Relaxed surfaces of Mn2ZrIr3 (P-3m1)

Miller indices refer to the conventional cell with roughly a = 5.5 Å, c = 6.6 Å. A slab's termination, or an adsorbate's site, needn't be the most stable one. Unless it was free, the lattice is the bulk crystal's, which may come from another functional.

A (0001) slab (12 Ir, 8 Mn and 4 Zr atoms, net moment 0.2 μB), relaxed in r2SCAN:
24
Lattice="5.5742 0 0 -2.736 4.8565 0 0 0 26.8336" pbc="T T F"
Zr 2.806 1.618 7.502
Ir 0.006 1.625 8.023
Ir -1.368 4.057 8.016
Ir 1.426 4.054 8.023
Mn 5.536 0.022 9.996
Mn 2.741 0.062 10.035
Mn 4.13 2.438 10.035
Mn 1.377 2.453 10.047
Ir 1.306 0.82 12.14
Ir 4.168 0.822 12.132
Ir 2.765 3.316 12.14
Zr -0.027 3.273 12.553
Zr 2.743 1.655 14.281
Ir -0.049 1.612 14.693
Ir -1.453 4.107 14.702
Ir 1.41 4.108 14.693
Mn 2.711 0.01 16.799
Mn 5.49 0.049 16.838
Mn 1.339 2.475 16.787
Mn 4.16 2.49 16.799
Ir 1.29 0.874 18.81
Ir 4.084 0.871 18.818
Ir 2.71 3.304 18.81
Zr -0.09 3.31 19.332

A (20-21) slab (30 Ir, 20 Mn and 10 Zr atoms, net moment 3.4 μB), relaxed in r2SCAN:
60
Lattice="5.5742 0 0 2.7566 14.4159 0 0 0 24.3124" pbc="T T F"
Mn 2.761 6.406 7.395
Mn 5.546 6.375 7.365
Mn 6.954 13.587 7.548
Ir 5.549 1.601 7.579
Zr 2.738 10.817 7.552
Mn 4.13 13.597 7.564
Zr 2.748 1.887 7.652
Ir 1.282 4.145 7.731
Ir 4.205 4.131 7.721
Ir 4.179 8.61 7.723
Ir 6.863 8.613 7.723
Ir 5.532 11.305 7.726
Ir 1.371 0.592 9.813
Ir 4.084 0.592 9.817
Zr 5.513 2.91 9.824
Mn 4.112 5.567 9.842
Ir 5.506 7.747 9.819
Mn 5.495 12.767 9.82
Ir 2.722 3.266 9.946
Mn 1.353 5.554 9.864
Ir 4.126 10.556 9.932
Ir 6.865 10.561 9.935
Mn 2.706 12.77 9.867
Zr 2.714 8.219 9.979
Ir 5.462 14.189 12.03
Ir 1.338 6.968 12.13
Ir 4.043 6.971 12.132
Zr 5.479 9.259 12.079
Zr 5.485 0.2 12.234
Ir 1.348 2.489 12.18
Ir 4.053 2.491 12.183
Mn 2.695 4.73 12.156
Mn 5.482 4.73 12.156
Mn 4.074 11.938 12.156
Mn 6.861 11.938 12.156
Ir 2.685 9.687 12.282
Zr 2.677 1.241 14.334
Mn 4.037 3.905 14.449
Ir 2.668 6.193 14.366
Mn 5.441 11.106 14.445
Ir 4.021 13.319 14.381
Ir 6.856 13.315 14.378
Ir 5.459 1.712 14.493
Mn 1.279 3.893 14.47
Zr 5.451 6.549 14.489
Ir 4.019 8.867 14.5
Ir 6.881 8.868 14.496
Mn 2.652 11.108 14.493
Ir 1.211 0.849 16.589
Ir 4.102 0.846 16.589
Ir 1.185 5.329 16.592
Ir 4.108 5.314 16.582
Ir 2.615 12.571 16.587
Zr 2.642 7.572 16.66
Ir 5.415 7.859 16.733
Mn 4.017 10.279 16.748
Mn 6.767 10.288 16.765
Zr 5.409 13.058 16.761
Mn 2.629 3.054 16.918
Mn 5.419 3.084 16.947

A (10-11) slab (36 Ir, 24 Mn and 12 Zr atoms, net moment 5.9 μB), relaxed in r2SCAN:
72
Lattice="5.5742 0 0 0.0206 16.7045 0 0 0 26.8236" pbc="T T F"
Mn 1.436 15.4 7.518
Mn 4.326 15.387 7.544
Ir 5.559 0.945 8.117
Zr 2.756 1.186 8.309
Ir 2.747 9.312 8.298
Zr 5.532 9.34 8.389
Ir 1.283 3.311 8.979
Ir 4.222 3.303 8.963
Ir 1.395 11.595 9.024
Ir 4.095 11.602 9.029
Mn 2.765 5.576 9.191
Mn 5.549 5.581 9.234
Mn 5.543 13.779 9.344
Mn 2.751 13.817 9.359
Ir 1.336 7.648 10.031
Ir 4.156 7.656 10.011
Ir 1.383 15.989 10.007
Ir 4.091 16.003 10.038
Zr 5.519 1.531 10.657
Zr 2.736 9.892 10.769
Ir 2.729 1.858 10.882
Ir 5.517 10.192 10.936
Mn 1.346 4.122 11.389
Mn 4.12 4.139 11.373
Mn 1.332 12.443 11.459
Mn 4.14 12.439 11.461
Ir 5.508 6.307 11.917
Ir 2.729 14.639 11.933
Zr 5.51 14.982 12.247
Zr 2.714 6.666 12.257
Ir 1.346 0.494 12.825
Ir 4.063 0.493 12.827
Ir 1.276 8.863 12.901
Ir 4.145 8.859 12.9
Mn 2.699 2.676 13.371
Mn 5.481 2.673 13.359
Mn 2.707 11.033 13.465
Mn 5.489 11.03 13.453
Ir 1.337 4.843 13.922
Ir 4.043 4.847 13.924
Ir 1.267 13.212 13.998
Ir 4.125 13.213 13.996
Zr 5.474 7.04 14.567
Zr 2.698 15.428 14.577
Ir 2.68 7.399 14.907
Ir 5.479 15.771 14.891
Mn 1.282 1.263 15.365
Mn 4.048 1.267 15.362
Mn 1.268 9.583 15.434
Mn 4.068 9.567 15.451
Ir 2.671 3.514 15.888
Ir 5.459 11.848 15.942
Zr 5.451 3.814 16.055
Zr 2.669 12.175 16.166
Ir 4.032 6.05 16.812
Ir 1.278 6.058 16.792
Ir 1.251 14.421 16.817
Ir 4.117 14.408 16.785
Mn 2.666 16.631 17.479
Mn 5.457 16.593 17.465
Mn 2.639 8.125 17.59
Mn 5.423 8.13 17.632
Ir 1.218 2.111 17.8
Ir 4.093 2.104 17.794
Ir 1.33 10.395 17.845
Ir 3.965 10.402 17.86
Zr 2.655 4.366 18.435
Ir 5.441 4.394 18.525
Zr 5.432 12.52 18.515
Ir 2.628 12.761 18.706
Mn 1.198 15.01 19.306
Mn 3.883 15.023 19.279

A (10-12) slab (48 Ir, 32 Mn and 16 Zr atoms, net moment 3.6 μB), relaxed in r2SCAN with the first 36 atoms held:
96
Lattice="11.1484 0 0 0.0614 11.8638 0 0 0 26.0986" pbc="T T F"
Zr 5.578 11.646 11.443
Zr 11.152 11.646 11.443
Ir 2.773 7.788 11.512
Ir 8.348 7.788 11.512
Mn 2.746 3.892 11.662
Mn 5.533 3.892 11.662
Mn 8.32 3.892 11.662
Mn 11.108 3.892 11.662
Ir 2.781 11.86 11.812
Ir 8.355 11.86 11.812
Zr 5.55 8.002 11.881
Zr 11.124 8.002 11.881
Ir 1.318 5.744 12.934
Ir 4.173 5.745 12.932
Ir 6.893 5.744 12.934
Ir 9.747 5.745 12.932
Mn 1.327 1.899 13.049
Mn 4.114 1.899 13.049
Mn 6.901 1.899 13.049
Mn 9.688 1.899 13.049
Ir 1.397 9.918 13.164
Ir 4.117 9.917 13.166
Ir 6.972 9.918 13.164
Ir 9.691 9.917 13.166
Zr 2.74 7.66 14.218
Zr 8.314 7.66 14.218
Ir 5.509 3.802 14.286
Ir 11.084 3.802 14.286
Mn 2.757 11.77 14.437
Mn 5.544 11.77 14.437
Mn 8.331 11.77 14.437
Mn 11.118 11.77 14.437
Ir 5.517 7.874 14.587
Ir 11.091 7.874 14.587
Zr 2.712 4.016 14.656
Zr 8.286 4.016 14.656
Ir 4.196 5.893 7.848
Ir 9.77 5.893 7.848
Ir 1.426 5.897 7.868
Ir 7 5.897 7.868
Mn 0.078 9.927 7.859
Mn 5.653 9.927 7.859
Zr 2.788 3.709 8.721
Zr 8.362 3.709 8.721
Mn 2.817 7.896 8.774
Mn 8.391 7.896 8.774
Ir 5.535 0.236 8.928
Ir 11.109 0.236 8.928
Mn 5.59 7.73 8.936
Mn 11.164 7.73 8.936
Zr 2.747 0.02 9.118
Zr 8.321 0.02 9.118
Ir 5.56 4.026 9.125
Ir 11.135 4.026 9.125
Ir 1.442 9.731 10.12
Ir 4.168 9.721 10.103
Ir 7.016 9.731 10.12
Ir 9.742 9.721 10.103
Mn 4.126 5.847 10.335
Mn 9.7 5.847 10.335
Mn 1.42 5.867 10.333
Mn 6.995 5.867 10.333
Ir 1.354 2.063 10.351
Ir 4.152 2.058 10.355
Ir 6.928 2.063 10.351
Ir 9.726 2.058 10.355
Ir 1.299 1.727 15.733
Ir 4.069 1.738 15.726
Ir 6.873 1.727 15.733
Ir 9.643 1.738 15.726
Mn 1.286 9.803 15.765
Mn 4.169 9.822 15.764
Mn 6.86 9.803 15.765
Mn 9.743 9.822 15.764
Ir 1.292 5.942 16.016
Ir 4.125 5.947 16
Ir 6.866 5.942 16.016
Ir 9.699 5.947 16
Zr 5.485 3.78 16.972
Zr 11.06 3.78 16.972
Ir 2.725 11.641 16.97
Ir 8.299 11.641 16.97
Mn 2.68 7.977 17.115
Mn 8.254 7.977 17.115
Ir 2.688 3.51 17.19
Ir 8.262 3.51 17.19
Mn 5.464 7.775 17.35
Mn 11.038 7.775 17.35
Zr 5.432 0.093 17.387
Zr 11.006 0.093 17.387
Ir 1.282 9.786 18.241
Ir 6.856 9.786 18.241
Mn 2.743 5.648 18.263
Mn 8.317 5.648 18.263
Ir 4.084 9.787 18.257
Ir 9.658 9.787 18.257
